Relaxed structures from a DFT study of Sc on Mo's site at the 1/2⟨111⟩ edge dislocation in Mo (Im-3m)

They can include metastable forms and reference structures, such as a clean host or a free molecule. Learned potentials proposed many of the starting structures, and made any amorphous part.

The defect in the dipole's cell (Mo608Sc), relaxed in PBEsol with the first 430 atoms held:
609
Lattice="39.4671 0 0 0.48 30.9928 -2.5555 0 0 7.6665" pbc="T T T"
Mo 0.737 15.525 -1.279
Mo 19.166 15.548 -1.276
Mo 3.352 15.666 -1.283
Mo 16.553 15.688 -1.271
Mo 5.978 15.79 -1.285
Mo 13.926 15.808 -1.269
Mo 8.623 15.868 -1.281
Mo 11.278 15.875 -1.274
Mo 0.596 20.058 -1.292
Mo 3.249 20.169 -1.292
Mo 16.651 20.191 -1.264
Mo 5.921 20.255 -1.288
Mo 8.605 20.305 -1.281
Mo 11.294 20.31 -1.274
Mo 13.979 20.27 -1.267
Mo 3.116 24.606 -1.279
Mo 16.776 24.633 -1.279
Mo 5.853 24.684 -1.278
Mo 8.585 24.732 -1.278
Mo 11.314 24.739 -1.277
Mo 14.043 24.704 -1.277
Mo 39.632 28.833 -1.274
Mo 2.982 28.958 -1.275
Mo 16.897 29.002 -1.282
Mo 5.782 29.067 -1.276
Mo 8.563 29.141 -1.276
Mo 14.105 29.103 -1.283
Mo 11.332 29.156 -1.281
Mo 7.921 9.15 -0.061
Mo 0.536 0.027 -0.001
Mo 17.433 0.123 -0.001
Mo 3.369 0.162 -0.002
Mo 6.193 0.287 -0.003
Mo 14.602 0.259 -0.001
Mo 8.998 0.365 -0.001
Mo 11.792 0.355 -0.001
Mo 26 4.092 0.002
Mo 28.751 4.053 -0.001
Mo 31.499 4.063 -0.003
Mo 34.255 4.121 -0.004
Mo 23.237 4.174 0.003
Mo 37.024 4.211 -0.005
Mo 0.342 4.321 -0.009
Mo 20.457 4.281 0.006
Mo 3.151 4.448 -0.015
Mo 17.654 4.41 0.012
Mo 6.005 4.602 -0.018
Mo 14.806 4.567 0.015
Mo 11.882 4.737 0
Mo 8.942 4.756 -0.001
Mo 26.061 8.509 -0.007
Mo 28.769 8.474 -0.003
Mo 31.477 8.481 0.001
Mo 34.185 8.527 0.005
Mo 23.36 8.578 -0.009
Mo 36.887 8.604 0.007
Mo 20.668 8.673 -0.008
Mo 39.581 8.703 0.005
Mo 2.783 8.817 0
Mo 17.996 8.785 -0.003
Mo 15.368 8.926 0.015
Mo 5.402 8.957 -0.021
Mo 10.372 9.237 0.008
Mo 28.786 12.909 -0.006
Mo 31.459 12.915 0.003
Mo 26.12 12.958 -0.013
Mo 34.122 12.977 0.009
Mo 23.472 13.054 -0.015
Mo 36.768 13.08 0.011
Mo 20.845 13.179 -0.012
Mo 39.395 13.207 0.009
Mo 2.541 13.349 0.006
Mo 18.233 13.32 -0.008
Mo 5.145 13.5 0.004
Mo 15.631 13.474 -0.004
Mo 7.76 13.626 0.002
Mo 13.021 13.609 -0.001
Mo 10.391 13.67 0
Mo 39.271 17.75 -0.011
Mo 2.426 17.883 -0.013
Mo 18.353 17.864 0.012
Mo 5.066 17.995 -0.012
Mo 15.719 17.981 0.014
Mo 7.724 18.072 -0.007
Mo 10.396 18.096 0.002
Mo 13.065 18.064 0.01
Mo 2.286 22.367 -0.008
Mo 15.813 22.448 0.007
Mo 4.986 22.452 -0.007
Mo 7.693 22.509 -0.004
Mo 10.401 22.529 0.001
Mo 13.109 22.507 0.004
Mo 2.124 26.756 0.004
Mo 4.898 26.854 0.002
Mo 7.657 26.924 0.001
Mo 10.407 26.95 0
Mo 13.156 26.926 -0.003
Mo 15.914 26.857 -0.004
Mo 38.594 30.931 -0.001
Mo 12.836 9.119 0.058
Mo 4.847 6.682 1.25
Mo 7.726 6.818 1.226
Mo 22.242 2.038 1.281
Mo 36.157 2.006 1.274
Mo 38.969 2.127 1.272
Mo 19.421 2.17 1.283
Mo 2.33 2.26 1.269
Mo 16.58 2.319 1.285
Mo 5.179 2.408 1.269
Mo 8.033 2.543 1.271
Mo 13.721 2.477 1.281
Mo 10.875 2.571 1.279
Mo 25.12 6.316 1.276
Mo 27.85 6.268 1.276
Mo 30.578 6.262 1.276
Mo 33.309 6.298 1.277
Mo 22.385 6.396 1.278
Mo 36.044 6.367 1.277
Mo 19.643 6.496 1.283
Mo 38.785 6.46 1.275
Mo 2.066 6.567 1.267
Mo 16.886 6.612 1.296
Mo 14.068 6.742 1.31
Mo 11.056 6.852 1.3
Mo 27.882 10.699 1.27
Mo 30.571 10.69 1.277
Mo 33.258 10.725 1.284
Mo 22.534 10.842 1.262
Mo 25.2 10.752 1.264
Mo 35.934 10.801 1.29
Mo 38.594 10.906 1.29
Mo 1.764 11.03 1.288
Mo 19.887 10.957 1.265
Mo 17.268 11.093 1.27
Mo 4.369 11.178 1.281
Mo 14.681 11.264 1.281
Mo 6.945 11.353 1.271
Mo 12.107 11.42 1.286
Mo 9.524 11.462 1.274
Mo 35.846 15.293 1.283
Mo 22.646 15.356 1.27
Mo 38.463 15.43 1.279
Mo 20.036 15.499 1.276
Mo 1.608 15.573 1.275
Mo 17.425 15.642 1.284
Mo 4.225 15.71 1.271
Mo 6.857 15.822 1.271
Mo 14.804 15.772 1.287
Mo 9.509 15.879 1.276
Mo 12.163 15.86 1.284
Mo 1.477 20.097 1.264
Mo 4.138 20.201 1.263
Mo 14.872 20.248 1.29
Mo 17.538 20.157 1.291
Mo 6.814 20.276 1.27
Mo 9.502 20.311 1.276
Mo 12.19 20.302 1.284
Mo 1.288 24.542 1.279
Mo 4.029 24.635 1.277
Mo 17.689 24.604 1.276
Mo 6.765 24.704 1.276
Mo 9.495 24.739 1.278
Mo 12.223 24.732 1.278
Mo 14.953 24.684 1.278
Mo 1.106 28.876 1.282
Mo 3.917 28.997 1.28
Mo 17.833 28.961 1.272
Mo 6.712 29.097 1.28
Mo 12.255 29.145 1.275
Mo 15.033 29.074 1.272
Mo 9.486 29.154 1.278
Mo 37.95 4.246 2.55
Mo 1.275 4.361 2.545
Mo 4.096 4.495 2.539
Mo 6.971 4.659 2.537
Mo 26.964 8.493 2.55
Mo 21.564 8.639 2.547
Mo 24.26 8.552 2.547
Mo 6.254 9.014 2.521
Mo 8.748 9.203 2.507
Mo 27.007 12.936 2.544
Mo 24.353 13.019 2.54
Mo 21.718 13.135 2.542
Mo 19.102 13.271 2.546
Mo 0.676 17.796 2.544
Mo 3.303 17.923 2.542
Mo 5.95 18.025 2.544
Mo 0.491 22.3 2.548
Mo 3.185 22.398 2.547
Mo 5.887 22.475 2.549
Mo 1.48 0.072 2.554
Mo 18.378 0.075 2.554
Mo 4.312 0.206 2.554
Mo 15.544 0.216 2.554
Mo 7.13 0.321 2.553
Mo 12.727 0.331 2.556
Mo 9.93 0.373 2.554
Mo 24.16 4.143 2.558
Mo 26.917 4.074 2.557
Mo 29.666 4.051 2.554
Mo 32.417 4.078 2.552
Mo 35.176 4.148 2.552
Mo 21.386 4.243 2.561
Mo 18.592 4.365 2.566
Mo 15.761 4.51 2.57
Mo 12.871 4.684 2.567
Mo 9.923 4.78 2.555
Mo 29.671 8.472 2.554
Mo 32.38 8.492 2.558
Mo 35.087 8.55 2.561
Mo 37.787 8.635 2.562
Mo 1.008 8.739 2.56
Mo 18.882 8.746 2.551
Mo 3.665 8.86 2.552
Mo 16.235 8.876 2.562
Mo 13.665 9.045 2.599
Mo 11.18 9.222 2.593
Mo 29.677 12.905 2.552
Mo 32.348 12.93 2.561
Mo 35.006 13.008 2.566
Mo 37.646 13.12 2.566
Mo 0.801 13.253 2.564
Mo 3.409 13.399 2.561
Mo 16.498 13.422 2.551
Mo 6.015 13.547 2.559
Mo 13.892 13.569 2.553
Mo 8.635 13.652 2.557
Mo 11.269 13.661 2.556
Mo 19.227 17.82 2.566
Mo 16.6 17.945 2.569
Mo 13.952 18.041 2.567
Mo 8.614 18.086 2.55
Mo 11.287 18.092 2.56
Mo 16.712 22.421 2.562
Mo 8.596 22.52 2.553
Mo 11.304 22.526 2.557
Mo 14.012 22.491 2.56
Mo 39.732 26.682 2.562
Mo 3.05 26.791 2.558
Mo 16.837 26.826 2.55
Mo 5.819 26.882 2.557
Mo 8.574 26.938 2.556
Mo 11.323 26.948 2.554
Mo 14.074 26.907 2.552
Mo 39.539 30.976 2.555
Mo 37.092 2.045 3.829
Mo 20.364 2.124 3.837
Mo 0.443 2.17 3.827
Mo 3.277 2.308 3.824
Mo 17.53 2.267 3.84
Mo 14.674 2.425 3.839
Mo 6.132 2.458 3.825
Mo 8.98 2.568 3.826
Mo 11.822 2.555 3.837
Mo 26.031 6.296 3.831
Mo 28.759 6.262 3.831
Mo 31.488 6.269 3.831
Mo 34.22 6.318 3.832
Mo 23.297 6.366 3.832
Mo 36.957 6.397 3.832
Mo 0.233 6.494 3.828
Mo 20.558 6.461 3.835
Mo 2.987 6.605 3.816
Mo 17.809 6.572 3.845
Mo 5.788 6.724 3.801
Mo 8.73 6.847 3.791
Mo 26.093 10.73 3.821
Mo 28.778 10.691 3.827
Mo 31.467 10.697 3.834
Mo 34.152 10.747 3.842
Mo 23.421 10.809 3.817
Mo 36.823 10.834 3.845
Mo 20.767 10.916 3.819
Mo 39.476 10.945 3.845
Mo 18.138 11.045 3.824
Mo 2.636 11.076 3.842
Mo 5.231 11.236 3.833
Mo 15.54 11.203 3.832
Mo 7.805 11.399 3.826
Mo 12.967 11.376 3.841
Mo 10.387 11.468 3.835
Mo 36.719 15.337 3.837
Mo 20.905 15.451 3.829
Mo 39.334 15.478 3.833
Mo 2.48 15.62 3.828
Mo 18.296 15.595 3.837
Mo 15.679 15.732 3.841
Mo 5.101 15.752 3.825
Mo 7.739 15.848 3.828
Mo 13.045 15.837 3.841
Mo 10.394 15.881 3.835
Mo 2.362 20.134 3.819
Mo 18.423 20.121 3.846
Mo 5.028 20.23 3.821
Mo 15.762 20.221 3.846
Mo 7.709 20.293 3.827
Mo 10.398 20.313 3.834
Mo 13.085 20.288 3.841
Mo 2.202 24.575 3.833
Mo 4.942 24.661 3.832
Mo 7.675 24.72 3.832
Mo 10.405 24.741 3.833
Mo 13.133 24.72 3.833
Mo 15.864 24.66 3.832
Mo 2.045 28.918 3.836
Mo 18.771 28.919 3.827
Mo 4.851 29.034 3.835
Mo 15.964 29.04 3.828
Mo 7.638 29.122 3.835
Mo 13.179 29.128 3.829
Mo 10.409 29.159 3.832
Mo 15.018 6.695 3.86
Mo 12.106 6.833 3.881
Mo 19.324 0.027 5.11
Mo 2.425 0.117 5.11
Mo 5.254 0.248 5.109
Mo 16.488 0.17 5.109
Mo 8.065 0.348 5.109
Mo 13.663 0.298 5.111
Mo 10.86 0.369 5.109
Mo 25.081 4.116 5.113
Mo 27.834 4.061 5.111
Mo 30.582 4.054 5.108
Mo 33.335 4.097 5.107
Mo 22.313 4.207 5.115
Mo 36.099 4.179 5.106
Mo 19.526 4.322 5.119
Mo 38.878 4.283 5.103
Mo 2.211 4.403 5.099
Mo 5.047 4.546 5.093
Mo 16.71 4.458 5.126
Mo 13.843 4.626 5.127
Mo 7.948 4.712 5.099
Mo 10.895 4.772 5.108
Mo 25.16 8.528 5.103
Mo 27.866 8.482 5.106
Mo 30.574 8.474 5.11
Mo 33.283 8.508 5.114
Mo 22.462 8.607 5.102
Mo 35.988 8.576 5.117
Mo 19.774 8.708 5.104
Mo 38.685 8.668 5.117
Mo 1.898 8.776 5.114
Mo 17.114 8.829 5.112
Mo 4.54 8.907 5.101
Mo 14.512 8.981 5.139
Mo 7.095 9.082 5.061
Mo 9.574 9.234 5.087
Mo 27.895 12.919 5.101
Mo 30.568 12.907 5.111
Mo 25.235 12.986 5.096
Mo 33.236 12.951 5.118
Mo 35.888 13.042 5.121
Mo 22.594 13.093 5.096
Mo 19.972 13.224 5.099
Mo 38.521 13.163 5.121
Mo 1.672 13.3 5.119
Mo 4.277 13.45 5.115
Mo 17.365 13.37 5.104
Mo 14.762 13.523 5.107
Mo 6.886 13.59 5.114
Mo 12.146 13.64 5.111
Mo 9.513 13.667 5.112
Mo 38.4 17.703 5.101
Mo 1.55 17.84 5.099
Mo 20.099 17.774 5.12
Mo 17.478 17.906 5.124
Mo 4.184 17.96 5.098
Mo 14.837 18.013 5.123
Mo 6.836 18.051 5.101
Mo 9.504 18.094 5.109
Mo 12.177 18.081 5.118
Mo 1.388 22.334 5.103
Mo 4.085 22.426 5.103
Mo 17.611 22.392 5.118
Mo 6.79 22.494 5.105
Mo 9.499 22.527 5.11
Mo 12.207 22.519 5.113
Mo 14.913 22.471 5.117
Mo 1.196 26.72 5.116
Mo 3.974 26.824 5.113
Mo 17.761 26.792 5.105
Mo 6.739 26.905 5.112
Mo 9.491 26.947 5.111
Mo 12.239 26.94 5.108
Mo 14.993 26.884 5.107
Mo 37.65 30.886 5.111
Mo 20.75 30.972 5.11
Mo 12.011 9.179 5.168
Mo 6.746 6.771 6.35
Mo 35.223 1.969 6.385
Mo 21.304 2.08 6.392
Mo 38.03 2.085 6.383
Mo 1.385 2.214 6.382
Mo 18.477 2.218 6.394
Mo 4.227 2.357 6.38
Mo 15.628 2.372 6.396
Mo 7.084 2.505 6.384
Mo 12.77 2.521 6.391
Mo 9.927 2.575 6.386
Mo 24.209 6.34 6.387
Mo 26.94 6.28 6.386
Mo 29.668 6.26 6.387
Mo 32.398 6.281 6.387
Mo 35.132 6.341 6.387
Mo 21.472 6.427 6.389
Mo 37.871 6.428 6.387
Mo 1.149 6.53 6.381
Mo 18.727 6.533 6.397
Mo 3.913 6.644 6.367
Mo 15.956 6.653 6.412
Mo 13.098 6.794 6.433
Mo 9.837 6.851 6.375
Mo 26.987 10.712 6.378
Mo 29.674 10.688 6.385
Mo 32.363 10.709 6.392
Mo 24.31 10.779 6.374
Mo 35.044 10.772 6.399
Mo 21.649 10.878 6.373
Mo 37.71 10.868 6.401
Mo 0.888 10.987 6.401
Mo 19.011 11 6.377
Mo 3.505 11.125 6.396
Mo 16.403 11.146 6.383
Mo 6.089 11.297 6.385
Mo 13.826 11.325 6.396
Mo 8.665 11.438 6.381
Mo 11.248 11.452 6.396
Mo 21.775 15.403 6.383
Mo 37.592 15.383 6.391
Mo 27.959 24.139 -1.383
Mo 29.675 19.513 -1.279
Mo 27.081 19.594 -1.294
Mo 32.258 19.609 -1.27
Mo 24.52 19.788 -1.279
Mo 34.832 19.777 -1.283
Mo 37.432 19.928 -1.29
Mo 21.926 19.95 -1.27
Mo 19.303 20.083 -1.265
Mo 25.051 24.301 -1.306
Mo 34.318 24.285 -1.254
Mo 22.262 24.425 -1.29
Mo 37.095 24.397 -1.265
Mo 0.377 24.506 -1.276
Mo 19.515 24.54 -1.283
Mo 28.252 28.444 -1.289
Mo 31.106 28.433 -1.265
Mo 25.408 28.567 -1.287
Mo 33.963 28.565 -1.267
Mo 22.544 28.733 -1.288
Mo 36.809 28.703 -1.269
Mo 19.712 28.874 -1.284
Mo 31.419 24.175 -1.237
Mo 28.859 21.68 -0.053
Mo 28.8 17.325 -0.003
Mo 31.436 17.347 -0.004
Mo 26.169 17.415 -0.002
Mo 34.056 17.461 -0.006
Mo 23.566 17.57 0.002
Mo 36.661 17.607 -0.008
Mo 20.966 17.726 0.008
Mo 26.393 21.949 -0.039
Mo 33.8 22.001 0.019
Mo 23.828 22.115 -0.011
Mo 36.402 22.144 0
Mo 21.185 22.254 0.005
Mo 39.064 22.262 -0.007
Mo 18.506 22.36 0.006
Mo 27.224 26.291 -0.014
Mo 30.215 26.294 -0.034
Mo 33.144 26.37 0.021
Mo 24.306 26.492 -0.023
Mo 35.997 26.517 0.017
Mo 21.485 26.633 -0.011
Mo 38.805 26.642 0.008
Mo 18.687 26.757 -0.007
Mo 30.147 30.628 0.002
Mo 27.352 30.663 -0.001
Mo 32.947 30.688 0.001
Mo 24.531 30.781 0
Mo 35.77 30.806 0
Mo 21.698 30.923 -0.001
Mo 31.294 21.821 0.05
Mo 25.981 24.251 1.236
Mo 25.043 1.922 1.28
Mo 27.821 1.856 1.28
Mo 30.586 1.85 1.276
Mo 33.365 1.911 1.276
Mo 27.908 15.133 1.269
Mo 30.566 15.118 1.277
Mo 25.265 15.221 1.266
Mo 33.216 15.181 1.283
Mo 27.941 19.543 1.265
Mo 30.547 19.52 1.283
Mo 25.376 19.721 1.269
Mo 33.115 19.664 1.283
Mo 35.695 19.832 1.27
Mo 22.794 19.901 1.283
Mo 20.181 20.041 1.289
Mo 38.305 19.973 1.264
Sc 29.184 24.085 1.274
Mo 32.434 24.207 1.327
Mo 35.243 24.324 1.301
Mo 23.193 24.385 1.259
Mo 38.013 24.434 1.285
Mo 20.428 24.504 1.271
Mo 29.21 28.432 1.279
Mo 26.353 28.518 1.263
Mo 32.064 28.477 1.294
Mo 34.912 28.611 1.288
Mo 23.499 28.678 1.268
Mo 37.753 28.748 1.285
Mo 20.654 28.828 1.27
Mo 34.925 17.509 2.549
Mo 37.529 17.656 2.546
Mo 27.206 21.863 2.501
Mo 24.688 22.064 2.542
Mo 25.269 26.426 2.537
Mo 22.422 26.588 2.54
Mo 19.617 26.718 2.547
Mo 29.68 17.319 2.552
Mo 27.045 17.376 2.553
Mo 32.315 17.376 2.551
Mo 24.434 17.517 2.556
Mo 21.834 17.675 2.561
Mo 29.649 21.67 2.581
Mo 32.108 21.89 2.598
Mo 34.652 22.052 2.569
Mo 22.07 22.213 2.556
Mo 37.285 22.186 2.551
Mo 19.402 22.327 2.562
Mo 28.189 26.31 2.59
Mo 31.183 26.257 2.571
Mo 34.11 26.429 2.58
Mo 36.935 26.56 2.568
Mo 28.284 30.64 2.555
Mo 31.078 30.639 2.557
Mo 25.477 30.734 2.555
Mo 33.89 30.727 2.556
Mo 36.712 30.847 2.555
Mo 22.642 30.876 2.555
Mo 28.742 1.844 3.834
Mo 25.97 1.895 3.837
Mo 31.511 1.864 3.83
Mo 34.292 1.939 3.832
Mo 23.18 1.995 3.835
Mo 28.794 15.117 3.826
Mo 31.451 15.133 3.836
Mo 26.143 15.186 3.821
Mo 34.095 15.214 3.839
Mo 23.516 15.306 3.823
Mo 28.813 19.52 3.828
Mo 31.407 19.558 3.843
Mo 26.233 19.659 3.821
Mo 33.971 19.723 3.832
Mo 23.658 19.845 3.836
Mo 36.562 19.881 3.824
Mo 21.056 19.997 3.843
Mo 39.181 20.017 3.819
Mo 26.979 24.208 3.797
Mo 24.112 24.343 3.815
Mo 36.176 24.359 3.849
Mo 21.345 24.466 3.822
Mo 38.927 24.471 3.838
Mo 18.6 24.572 3.83
Mo 30.167 28.429 3.846
Mo 27.313 28.462 3.822
Mo 33.007 28.515 3.843
Mo 24.45 28.625 3.823
Mo 35.866 28.66 3.843
Mo 21.599 28.781 3.825
Mo 38.694 28.791 3.839
Mo 30.421 24.122 3.941
Mo 33.372 24.248 3.868
Mo 28.033 21.792 5.049
Mo 27.921 17.344 5.11
Mo 30.559 17.325 5.105
Mo 33.187 17.415 5.107
Mo 25.3 17.463 5.109
Mo 22.702 17.624 5.115
Mo 35.792 17.558 5.103
Mo 32.952 21.944 5.142
Mo 25.541 22.007 5.086
Mo 35.526 22.1 5.114
Mo 22.949 22.167 5.11
Mo 38.173 22.224 5.106
Mo 20.295 22.291 5.116
Mo 29.203 26.212 5.111
Mo 32.187 26.323 5.126
Mo 26.223 26.37 5.098
Mo 23.365 26.541 5.096
Mo 35.053 26.474 5.128
Mo 37.873 26.601 5.122
Mo 20.548 26.677 5.1
Mo 29.217 30.624 5.112
Mo 26.411 30.704 5.112
Mo 32.016 30.669 5.111
Mo 23.589 30.827 5.11
Mo 34.828 30.763 5.112
Mo 30.47 21.756 5.156
Mo 29.663 1.845 6.387
Mo 26.896 1.871 6.391
Mo 32.434 1.881 6.387
Mo 24.11 1.96 6.391
Mo 29.68 15.113 6.386
Mo 27.025 15.156 6.378
Mo 32.335 15.153 6.393
Mo 24.389 15.261 6.377
Mo 34.971 15.254 6.394
